Relaxed structures from a DFT study of As on Si's site next to interstitial N in SiC (P63mc); 4H polytype, on the Si site with 4 C at 1.89 to 1.90 Å

They can include metastable forms, forms that only their symmetry keeps from distorting, and reference structures, such as a clean host or a free molecule. Many lattices were held, and may come from another functional. Learned potentials proposed many of the starting structures, and made any amorphous part.

A supercell with the defect (1 As, 80 C, 1 N and 79 Si atoms), relaxed in r2SCAN:
161
Lattice="-6.1558 10.6622 0 7.6948 -2.6655 -10.0772 -12.3116 -5.3311 0" pbc="T T T"
Si -6.136 -5.327 -10.074
Si -3.056 -5.307 -10.059
Si -7.676 -2.691 -10.065
Si -1.532 -2.658 -10.076
Si 1.539 -2.669 -10.075
Si 0 -0.004 -10.074
Si 3.083 -0.01 -10.072
Si 1.546 2.645 -10.075
Si -9.197 -0.084 -10.005
Si -0.02 5.247 -10.007
C -10.768 2.645 -8.282
C -6.149 -5.341 -8.198
C -3.074 -5.319 -8.178
C -7.682 -2.677 -8.178
C -4.613 -2.667 -8.187
C -1.537 -2.662 -8.187
C 1.539 -2.664 -8.188
C 4.624 -2.666 -8.202
C -6.154 -0.002 -8.186
C -3.081 -0.002 -8.188
C -0.001 0.006 -8.183
C 3.079 -0.003 -8.185
C -7.692 2.666 -8.191
C -4.62 2.665 -8.189
C -1.551 2.666 -8.192
C 1.546 2.666 -8.192
C -6.156 5.331 -8.19
C -3.083 5.331 -8.191
C -9.204 -0.026 -8.141
C -0.02 5.308 -8.146
Si -4.609 -6.257 -7.599
Si -6.146 -3.564 -7.555
Si -0.001 -3.556 -7.559
Si -4.62 -0.892 -7.562
Si -1.541 -0.89 -7.562
Si 1.538 -0.89 -7.553
Si 4.621 -0.892 -7.563
Si -9.247 1.779 -7.587
Si -6.161 1.776 -7.559
Si -3.085 1.776 -7.565
Si -0.001 1.796 -7.574
Si 3.081 1.776 -7.553
Si -7.696 4.442 -7.561
Si -4.622 4.443 -7.56
Si -3.074 7.11 -7.564
Si 0.023 7.112 -7.589
Si -3.075 -3.552 -7.549
Si -7.679 -0.901 -7.532
Si -1.554 4.444 -7.549
Si 1.544 4.44 -7.545
C -7.7 -6.215 -5.67
C -6.151 -3.556 -5.66
C -9.236 -3.548 -5.659
C -3.072 -3.549 -5.654
C -10.77 -0.873 -5.659
C -4.623 -0.89 -5.666
C -1.541 -0.888 -5.664
C -12.312 1.79 -5.679
C -9.236 1.785 -5.677
C -6.158 1.778 -5.662
C -3.081 1.782 -5.664
C -0.004 1.826 -5.693
C -10.774 4.438 -5.686
C -7.695 4.444 -5.665
C -4.619 4.445 -5.662
C -1.549 4.468 -5.668
C -6.157 7.103 -5.663
C -3.08 7.118 -5.672
C -7.687 -0.892 -5.645
C 1.528 -0.887 -5.647
Si -12.309 0.021 -5.05
Si -3.087 -0.004 -5.074
Si -0.008 0.051 -5.103
Si -10.773 2.67 -5.051
Si -1.547 2.706 -5.085
Si -9.24 5.326 -5.051
Si -9.237 -5.324 -5.035
Si -6.153 -5.336 -5.049
Si -7.69 -2.667 -5.03
Si -4.612 -2.667 -5.036
Si -1.527 -2.669 -5.031
Si -10.762 -2.638 -5.028
Si -9.228 0.014 -5.042
Si -6.157 0.002 -5.035
Si -13.851 2.673 -5.043
Si -7.701 2.668 -5.045
Si -4.623 2.669 -5.041
Si -6.16 5.327 -5.036
Si -3.084 5.344 -5.043
Si -4.624 7.985 -5.032
C -0.015 0.396 -3.287
C -9.247 -5.325 -3.158
C -12.31 0.031 -3.159
C -9.219 0.035 -3.152
C -3.129 -0.019 -3.176
C -13.864 2.678 -3.15
C -10.78 2.671 -3.157
C -7.697 2.669 -3.153
C -1.577 2.819 -3.193
C -12.316 5.333 -3.158
C -9.25 5.312 -3.159
C -3.069 5.335 -3.158
C -4.585 7.89 -3.157
C -7.686 -2.66 -3.144
C -4.605 -2.661 -3.146
C -10.721 -2.579 -3.148
C -6.162 0.001 -3.148
C -4.618 2.665 -3.148
C -6.157 5.311 -3.143
C -7.692 7.952 -3.139
As -1.629 1.039 -2.577
Si -10.735 -4.366 -2.503
Si -7.7 -4.442 -2.523
Si -6.149 -1.778 -2.515
Si -3.055 -1.806 -2.497
Si -12.272 -1.728 -2.52
Si -9.206 -1.731 -2.516
Si -13.851 0.904 -2.519
Si -10.767 0.904 -2.524
Si -7.694 0.902 -2.517
Si -4.651 0.894 -2.512
Si -9.244 3.544 -2.522
Si -6.164 3.544 -2.516
Si -15.423 3.553 -2.509
Si -12.319 3.557 -2.523
Si -3.111 3.606 -2.515
Si -10.778 6.214 -2.522
Si -7.718 6.168 -2.513
Si -4.59 6.162 -2.513
Si -6.111 8.517 -2.331
N 0.307 -0.519 -2.244
C -1.538 0.889 -0.65
C -10.714 -4.37 -0.613
C -12.302 -1.77 -0.627
C -9.215 -1.754 -0.622
C -6.148 -1.778 -0.623
C -13.848 0.887 -0.623
C -10.771 0.887 -0.626
C -7.687 0.892 -0.622
C -4.611 0.878 -0.625
C -15.409 3.547 -0.612
C -9.241 3.536 -0.625
C -6.152 3.537 -0.622
C -3.066 3.537 -0.625
C -12.315 3.552 -0.625
C -13.841 6.218 -0.628
C -10.773 6.213 -0.628
C -7.713 6.164 -0.619
C -4.588 6.162 -0.616
C -9.213 8.864 -0.611
C -6.149 8.635 -0.463
Si 0.065 -0.111 -0.28
Si -7.692 -2.665 -0.003
Si -12.308 0.004 0
Si -3.076 -0.019 -0.003
Si -13.857 2.667 0
Si -10.78 2.659 -0.002
Si -15.389 5.342 -0.002
Si -12.314 5.33 -0.003
Si -9.249 5.305 -0.001
Si -10.772 7.989 0
